Relaxed structures: Fm-3m Cu(110) on Cmc21 BaZnF4(010)

8 cells of Cu(110) on 3 of BaZnF4(010), with [001] along [10-1]; the film is strained by +2.2% and −1.1% in the plane and +0.1% along its normal. The learned potential PET-MAD placed the film on the substrate, for up to three pairs of terminations. DFT then relaxed up to 6 Å on each side of the interface, with the rest of the substrate held and the rest of the film rigid, and the same atoms of each slab alone.

The interface (Ba18Cu80F72Zn18), relaxed in r2SCAN+rVV10:
188
Lattice="4.2128 5.7647 0 -8.4256 5.7647 0 0 0 46.08" pbc="T T F"
F -6.321 4.337 6.502
F -2.108 4.337 6.502
F 2.104 4.337 6.502
F -2.107 1.526 6.929
F -6.319 7.291 6.929
F -2.107 7.291 6.929
Ba -4.216 2.943 7.442
Ba -0.003 2.943 7.442
Ba -4.216 8.707 7.442
Zn -6.32 5.641 7.94
Zn -2.107 5.641 7.94
Zn 2.106 5.641 7.94
F -4.212 5.594 8.195
F 0.001 5.594 8.195
F -4.212 11.359 8.195
F -2.105 3.821 9.026
F 2.108 3.821 9.026
F -2.105 9.586 9.026
F -6.318 6.627 9.689
F -2.105 6.627 9.689
F 2.107 6.627 9.689
F 0.001 2.649 10.429
F -4.212 8.413 10.429
F 0.001 8.413 10.429
Zn -2.106 2.677 10.624
Zn -6.319 8.441 10.624
Zn -2.106 8.441 10.624
Ba -4.213 5.754 11.405
Ba 0 5.754 11.405
Ba -4.213 11.519 11.405
F -2.106 4.236 11.794
F 2.106 4.236 11.794
F -2.106 10.001 11.794
F -2.106 1.475 12.198
F -6.319 7.24 12.198
F -2.106 7.24 12.198
F -4.213 4.358 13.626
F 0 4.358 13.626
F -4.213 10.122 13.626
F 0 1.354 14.03
F -4.213 7.119 14.03
F 0 7.119 14.03
Ba -2.106 2.872 14.419
Ba -6.319 8.636 14.419
Ba -2.106 8.636 14.419
Zn -4.213 5.557 15.212
Zn 0 5.557 15.212
Zn -4.213 11.321 15.212
F -6.319 5.519 15.385
F -2.106 5.519 15.385
F 2.106 5.519 15.385
F -4.213 3.696 16.094
F 0 3.696 16.094
F -4.213 9.46 16.094
F 0 0.813 16.893
F -4.213 6.578 16.893
F 0 6.578 16.893
F -2.106 2.636 17.602
F -6.319 8.401 17.602
F -2.106 8.401 17.602
Zn 0 2.674 17.775
Zn -4.213 8.439 17.775
Zn 0 8.439 17.775
Ba -6.319 5.754 18.568
Ba -2.106 5.754 18.568
Ba 2.106 5.754 18.568
F -4.213 4.236 18.957
F 0 4.236 18.957
F -4.213 10.001 18.957
F 0 1.475 19.361
F -4.213 7.24 19.361
F 0 7.24 19.361
F -6.319 4.358 20.789
F -2.106 4.358 20.789
F 2.106 4.358 20.789
F -6.319 7.119 21.193
F -2.106 7.119 21.193
F 2.106 7.119 21.193
Ba 0.001 2.859 21.611
Ba -4.212 8.622 21.609
Ba -0.003 8.626 21.606
Zn -6.309 5.553 22.353
Zn -2.115 5.556 22.364
Zn 2.106 5.558 22.352
F -4.211 5.513 22.537
F -4.213 11.3 22.545
F -0.001 5.522 22.565
F -2.114 3.713 23.247
F 2.138 3.771 23.336
F -2.131 9.518 23.318
F -6.29 6.673 23.953
F -2.13 6.686 23.979
F 2.105 6.657 23.989
F -0.004 2.664 24.716
F -0.009 8.42 24.772
F -4.203 8.456 24.858
Zn -2.101 2.72 24.969
Zn -6.342 8.454 25.021
Zn -2.094 8.468 25.029
Ba 0.02 5.744 25.549
Ba -4.219 11.458 25.511
Ba -4.228 5.776 25.632
F -2.106 4.37 25.945
F -6.316 4.324 26.094
F 2.102 4.287 26.141
F -6.39 7.153 26.447
F -2.088 1.48 26.489
F -2.06 7.144 26.499
Cu -2.071 2.145 28.52
Cu 2.107 3.623 28.525
Cu -4.202 3.588 28.621
Cu -6.313 5.01 28.566
Cu -2.068 6.517 28.556
Cu -4.199 7.961 28.626
Cu 0.055 0.718 28.692
Cu 0.003 5.031 28.701
Cu -2.105 4.317 29.723
Cu -4.194 5.767 29.683
Cu -6.279 7.212 29.75
Cu 0.033 7.206 29.747
Cu -4.205 10.09 29.733
Cu 0.021 2.879 29.759
Cu 2.13 5.761 29.755
Cu -2.087 8.651 29.779
Cu -2.083 2.165 30.986
Cu -4.194 3.608 31.039
Cu 2.124 3.601 31
Cu -6.299 5.053 31.016
Cu -2.088 6.473 30.998
Cu -4.187 7.919 31.04
Cu 0.023 0.721 31.077
Cu 0.017 5.044 31.083
Cu 0.02 2.882 32.294
Cu -2.09 4.317 32.274
Cu -4.192 5.763 32.267
Cu 2.128 5.765 32.281
Cu -6.294 7.21 32.283
Cu 0.023 7.213 32.285
Cu -2.085 8.645 32.286
Cu -4.195 10.08 32.279
Cu -2.086 2.16 33.541
Cu -4.191 3.606 33.548
Cu 2.128 3.604 33.543
Cu -6.299 5.044 33.545
Cu -2.087 6.481 33.54
Cu -4.191 7.92 33.55
Cu 0.021 0.717 33.559
Cu 0.018 5.045 33.559
Cu 0.021 2.881 34.816
Cu -2.086 4.322 34.816
Cu -4.192 5.763 34.816
Cu 2.127 5.763 34.816
Cu -6.299 7.204 34.816
Cu 0.021 7.204 34.816
Cu -2.086 8.645 34.816
Cu -4.192 10.087 34.816
Cu 0.021 0.719 36.053
Cu -2.086 2.16 36.053
Cu -4.192 3.601 36.053
Cu 2.127 3.601 36.053
Cu -6.299 5.042 36.053
Cu 0.021 5.042 36.053
Cu -2.086 6.483 36.053
Cu -4.192 7.924 36.053
Cu 0.023 2.88 37.288
Cu -2.083 4.321 37.288
Cu -4.19 5.762 37.288
Cu 2.129 5.762 37.288
Cu -6.296 7.203 37.288
Cu 0.023 7.203 37.288
Cu -2.084 8.644 37.288
Cu -4.19 10.085 37.288
Cu 0.021 0.716 38.583
Cu -2.086 2.157 38.583
Cu -4.192 3.598 38.583
Cu 2.127 3.598 38.583
Cu -6.298 5.04 38.583
Cu 0.021 5.04 38.583
Cu -2.086 6.481 38.583
Cu -4.192 7.922 38.583
Cu 0.019 2.877 39.714
Cu -2.087 4.319 39.714
Cu -4.194 5.76 39.714
Cu 2.126 5.76 39.714
Cu -6.3 7.201 39.714
Cu 0.019 7.201 39.714
Cu -2.087 8.642 39.714
Cu -4.194 10.083 39.714

The strained slab of Fm-3m Cu(110) alone (Cu80), relaxed in r2SCAN+rVV10:
80
Lattice="4.2128 5.7647 0 -8.4256 5.7647 0 0 0 25.6" pbc="T T F"
Cu 0.019 0.708 7.214
Cu -2.088 2.149 7.214
Cu -4.194 3.59 7.214
Cu 2.125 3.59 7.214
Cu -6.3 5.031 7.214
Cu 0.019 5.031 7.214
Cu -2.088 6.472 7.214
Cu -4.194 7.914 7.214
Cu 0.019 2.869 8.351
Cu -2.087 4.311 8.351
Cu -4.194 5.752 8.351
Cu 2.125 5.752 8.351
Cu -6.3 7.193 8.351
Cu 0.019 7.193 8.351
Cu -2.088 8.634 8.351
Cu -4.194 10.075 8.351
Cu 0.019 0.708 9.643
Cu -2.087 2.149 9.643
Cu -4.194 3.59 9.643
Cu 2.126 3.59 9.643
Cu -6.3 5.031 9.643
Cu 0.019 5.031 9.643
Cu -2.087 6.472 9.643
Cu -4.194 7.914 9.643
Cu 0.019 2.87 10.89
Cu -2.087 4.311 10.89
Cu -4.194 5.752 10.89
Cu 2.125 5.752 10.89
Cu -6.3 7.193 10.89
Cu 0.019 7.193 10.89
Cu -2.087 8.634 10.89
Cu -4.194 10.075 10.89
Cu 0.019 0.708 12.16
Cu -2.088 2.149 12.16
Cu -4.194 3.59 12.16
Cu 2.125 3.59 12.16
Cu -6.3 5.032 12.16
Cu 0.019 5.031 12.16
Cu -2.087 6.473 12.16
Cu -4.194 7.914 12.16
Cu 0.019 2.87 13.423
Cu -2.088 4.311 13.423
Cu -4.194 5.752 13.423
Cu 2.125 5.752 13.423
Cu -6.301 7.194 13.423
Cu 0.019 7.194 13.423
Cu -2.088 8.635 13.423
Cu -4.194 10.076 13.423
Cu 0.019 0.708 14.66
Cu -2.087 2.149 14.66
Cu -4.194 3.59 14.66
Cu 2.125 3.59 14.66
Cu -6.3 5.031 14.66
Cu 0.019 5.031 14.66
Cu -2.088 6.472 14.66
Cu -4.194 7.914 14.66
Cu 0.021 2.869 15.894
Cu -2.085 4.31 15.894
Cu -4.192 5.751 15.894
Cu 2.127 5.751 15.894
Cu -6.298 7.192 15.894
Cu 0.021 7.192 15.894
Cu -2.085 8.633 15.894
Cu -4.192 10.075 15.894
Cu 0.019 0.705 17.19
Cu -2.087 2.146 17.19
Cu -4.194 3.587 17.19
Cu 2.126 3.587 17.19
Cu -6.3 5.029 17.19
Cu 0.019 5.029 17.19
Cu -2.087 6.47 17.19
Cu -4.194 7.911 17.19
Cu 0.017 2.866 18.321
Cu -2.089 4.308 18.321
Cu -4.196 5.749 18.321
Cu 2.124 5.749 18.321
Cu -6.302 7.19 18.321
Cu 0.017 7.19 18.321
Cu -2.089 8.631 18.321
Cu -4.196 10.072 18.321
